Relaxed structures: Fd-3m Si(100) on P4/nmm LiOH(001)

4 cells of Si(100) on 5 of LiOH(001), with [01-1] along [120]; the film is strained by +2.0% and +2.0% in the plane and −1.7% along its normal. The learned potential PET-MAD placed the film on the substrate, for up to three pairs of terminations. DFT then relaxed up to 6 Å on each side of the interface, with the rest of the substrate held and the rest of the film rigid, and the same atoms of each slab alone.

The interface (H58Li50O50Si68), relaxed in r2SCAN+rVV10:
226
Lattice="3.5046 7.0091 0 -7.0091 3.5046 0 0 0 57.6" pbc="T T F"
H -0.001 1.744 6.882
H -3.505 5.248 6.882
H -0.001 5.248 6.882
H -3.505 8.753 6.882
H 0 8.753 6.882
O 0.003 1.748 7.838
O -3.501 5.253 7.838
O 0.003 5.253 7.838
O -3.501 8.757 7.838
O 0.003 8.757 7.838
Li -1.751 1.75 8.677
Li -3.503 3.501 8.679
Li 0.002 3.501 8.679
Li -5.255 5.254 8.677
Li -1.751 5.254 8.677
Li 1.754 5.254 8.677
Li -3.503 7.006 8.679
Li 0.002 7.006 8.679
Li -1.751 8.759 8.677
Li -3.503 10.51 8.679
O -5.253 3.502 9.521
O -1.749 3.502 9.521
O -5.253 7.006 9.521
O -1.749 7.006 9.521
O 1.756 7.006 9.521
H -5.268 3.493 10.481
H -1.763 3.493 10.481
H 1.741 3.493 10.481
H -1.763 6.997 10.481
H 1.742 6.997 10.481
H -0.009 1.746 10.957
H -3.513 5.251 10.957
H -0.009 5.251 10.957
H -3.513 8.755 10.957
H -0.009 8.755 10.957
O -3.505 1.752 11.917
O 0 1.752 11.917
O -3.505 5.257 11.917
O 0 5.257 11.917
O -3.505 8.761 11.917
Li 0 0 12.76
Li -1.752 1.752 12.76
Li -3.505 3.505 12.76
Li 0 3.505 12.76
Li -5.257 5.257 12.76
Li -1.752 5.257 12.76
Li 1.752 5.257 12.76
Li -3.505 7.009 12.76
Li 0 7.009 12.76
Li -1.752 8.761 12.76
O -5.257 3.505 13.602
O -1.752 3.505 13.602
O 1.752 3.505 13.602
O -1.752 7.009 13.602
O 1.752 7.009 13.602
H -5.257 3.505 14.566
H -1.752 3.505 14.566
H 1.752 3.505 14.566
H -1.752 7.009 14.566
H 1.752 7.009 14.566
H -3.505 1.752 15.04
H 0 1.752 15.04
H -3.505 5.257 15.04
H 0 5.257 15.04
H -3.505 8.761 15.04
O -3.505 1.752 16.004
O 0 1.752 16.004
O -3.505 5.257 16.004
O 0 5.257 16.004
O -3.505 8.761 16.004
Li 0 0 16.846
Li -1.752 1.752 16.846
Li -3.505 3.505 16.846
Li 0 3.505 16.846
Li -5.257 5.257 16.846
Li -1.752 5.257 16.846
Li 1.752 5.257 16.846
Li -3.505 7.009 16.846
Li 0 7.009 16.846
Li -1.752 8.761 16.846
O -5.257 3.505 17.688
O -1.752 3.505 17.688
O 1.752 3.505 17.688
O -1.752 7.009 17.688
O 1.752 7.009 17.688
H -5.257 3.505 18.652
H -1.752 3.505 18.652
H 1.752 3.505 18.652
H -1.752 7.009 18.652
H 1.752 7.009 18.652
H -3.505 1.752 19.127
H 0 1.752 19.127
H -3.505 5.257 19.127
H 0 5.257 19.127
H -3.505 8.761 19.127
O -3.505 1.752 20.09
O 0 1.752 20.09
O -3.505 5.257 20.09
O 0 5.257 20.09
O -3.505 8.761 20.09
Li 0 0 20.933
Li -1.752 1.752 20.933
Li -3.505 3.505 20.933
Li 0 3.505 20.933
Li -5.257 5.257 20.933
Li -1.752 5.257 20.933
Li 1.752 5.257 20.933
Li -3.505 7.009 20.933
Li 0 7.009 20.933
Li -1.752 8.761 20.933
O -5.257 3.505 21.775
O -1.752 3.505 21.775
O 1.752 3.505 21.775
O -1.752 7.009 21.775
O 1.752 7.009 21.775
H -5.249 3.486 22.735
H -1.758 3.516 22.735
H 1.752 3.505 22.736
H -1.76 6.993 22.735
H 1.746 7.02 22.735
H -3.462 1.736 23.162
H 0.193 1.681 23.219
H -3.545 5.219 23.218
H 0.172 5.321 23.231
H -3.58 8.831 23.235
O -3.447 1.751 24.122
O 0.112 1.724 24.176
O -3.485 5.242 24.176
O 0.117 5.288 24.19
O -3.492 8.797 24.191
Li -1.678 1.77 24.887
Li -1.703 8.75 24.915
Li -3.45 3.491 25.017
Li 0.086 3.509 24.968
Li -1.687 5.259 24.965
Li -3.464 7.012 24.981
Li 0.068 7.031 25.039
Li -6.945 3.511 25.067
Li -5.189 5.238 25.108
Li 1.815 5.288 25.134
O -1.695 3.502 25.74
O -1.687 7.007 25.757
O -5.179 3.475 25.9
O -5.192 7.013 25.869
O 1.805 7.059 25.923
H -1.571 3.418 26.69
H -1.804 7.089 26.708
H -5.236 3.133 26.796
H -5.214 6.995 26.827
H 1.875 7.464 26.792
Si -3.127 8.272 28.442
Si -0.158 2.354 28.453
Si -5.115 4.866 28.999
Si 1.828 5.762 28.977
Si -1.517 0.95 29.822
Si -5.275 2.663 29.82
Si 0.154 4.311 29.782
Si -3.437 6.322 29.783
Si -1.642 5.316 31.041
Si -3.395 1.811 31.055
Si -6.899 3.562 31.313
Si -5.147 7.069 31.282
Si -2.523 3.568 32.451
Si -0.763 7.064 32.451
Si -6.035 5.329 32.601
Si -4.261 8.808 32.602
Si -0.768 2.687 33.875
Si -4.272 4.439 33.875
Si 0.985 6.191 33.875
Si -2.52 7.944 33.875
Si -1.644 0.934 35.21
Si -5.148 2.687 35.21
Si 0.108 4.439 35.21
Si -3.396 6.191 35.21
Si -3.396 1.811 36.544
Si -6.901 3.563 36.544
Si -1.644 5.315 36.544
Si -5.148 7.067 36.544
Si -2.52 3.563 37.878
Si -6.025 5.315 37.878
Si -0.768 7.067 37.878
Si -4.272 8.82 37.878
Si -0.768 2.687 39.212
Si -4.272 4.439 39.212
Si 0.985 6.191 39.212
Si -2.52 7.944 39.212
Si -1.644 0.934 40.547
Si -5.148 2.687 40.547
Si 0.108 4.439 40.547
Si -3.396 6.191 40.547
Si -3.396 1.811 41.881
Si -6.901 3.563 41.881
Si -1.644 5.315 41.881
Si -5.148 7.067 41.881
Si -2.52 3.563 43.215
Si -6.025 5.315 43.215
Si -0.768 7.067 43.215
Si -4.272 8.82 43.215
Si -0.768 2.687 44.549
Si -4.272 4.439 44.549
Si 0.985 6.191 44.549
Si -2.52 7.944 44.549
Si -1.642 0.935 45.879
Si -5.147 2.687 45.879
Si 0.11 4.44 45.879
Si -3.394 6.192 45.879
Si -3.394 1.81 47.215
Si -6.898 3.562 47.215
Si -1.641 5.314 47.215
Si -5.146 7.066 47.215
Si -2.521 3.562 48.55
Si -6.026 5.314 48.55
Si -0.769 7.066 48.55
Si -4.274 8.819 48.55
Si -0.762 2.698 49.858
Si -4.267 4.45 49.858
Si 0.99 6.203 49.858
Si -2.514 7.955 49.858
H -1.26 1.689 50.804
H -4.765 3.441 50.804
H -0.249 3.735 50.764
H 0.492 5.193 50.804
H -3.753 5.487 50.764
H -3.013 6.945 50.804
H 1.504 7.24 50.764
H -2.001 8.992 50.764

The strained slab of Fd-3m Si(100) alone (H8Si68), relaxed in r2SCAN+rVV10:
76
Lattice="3.5046 7.0091 0 -7.0091 3.5046 0 0 0 35.84" pbc="T T F"
Si -0.144 2.38 6.494
Si -3.106 8.243 6.463
Si -5.139 4.877 7.148
Si 1.894 5.741 7.142
Si -1.495 0.965 7.882
Si -5.27 2.639 7.878
Si 0.177 4.311 7.882
Si -3.429 6.327 7.879
Si -3.383 1.806 9.137
Si -1.629 5.316 9.136
Si -6.882 3.556 9.39
Si -5.129 7.066 9.39
Si -2.515 3.566 10.539
Si -0.748 7.062 10.543
Si -6.024 5.32 10.693
Si -4.246 8.812 10.702
Si -0.755 2.685 11.971
Si -4.26 4.438 11.971
Si 0.997 6.19 11.971
Si -2.507 7.942 11.971
Si -1.631 0.933 13.305
Si -5.136 2.685 13.305
Si 0.121 4.438 13.305
Si -3.384 6.19 13.305
Si -3.384 1.809 14.639
Si -6.888 3.562 14.639
Si -1.631 5.314 14.639
Si -5.136 7.066 14.639
Si -2.507 3.562 15.974
Si -6.012 5.314 15.974
Si -0.755 7.066 15.974
Si -4.26 8.818 15.974
Si -0.755 2.685 17.308
Si -4.26 4.438 17.308
Si 0.997 6.19 17.308
Si -2.507 7.942 17.308
Si -1.631 0.933 18.642
Si -5.136 2.685 18.642
Si 0.121 4.438 18.642
Si -3.384 6.19 18.642
Si -3.384 1.809 19.977
Si -6.888 3.562 19.977
Si -1.631 5.314 19.977
Si -5.136 7.066 19.977
Si -2.507 3.562 21.311
Si -6.012 5.314 21.311
Si -0.755 7.066 21.311
Si -4.26 8.818 21.311
Si -0.755 2.685 22.645
Si -4.26 4.438 22.645
Si 0.997 6.19 22.645
Si -2.507 7.942 22.645
Si -1.629 0.934 23.975
Si -5.134 2.686 23.975
Si 0.123 4.438 23.975
Si -3.382 6.19 23.975
Si -3.381 1.808 25.311
Si -6.886 3.56 25.311
Si -1.629 5.313 25.311
Si -5.133 7.065 25.311
Si -2.509 3.56 26.646
Si -6.013 5.313 26.646
Si -0.756 7.065 26.646
Si -4.261 8.817 26.646
Si -0.75 2.697 27.954
Si -4.254 4.449 27.954
Si 1.003 6.201 27.954
Si -2.502 7.954 27.954
H -1.248 1.687 28.899
H -4.752 3.439 28.899
H -0.236 3.734 28.86
H 0.504 5.192 28.899
H -3.741 5.486 28.86
H -3 6.944 28.899
H 1.516 7.238 28.86
H -1.988 8.991 28.86
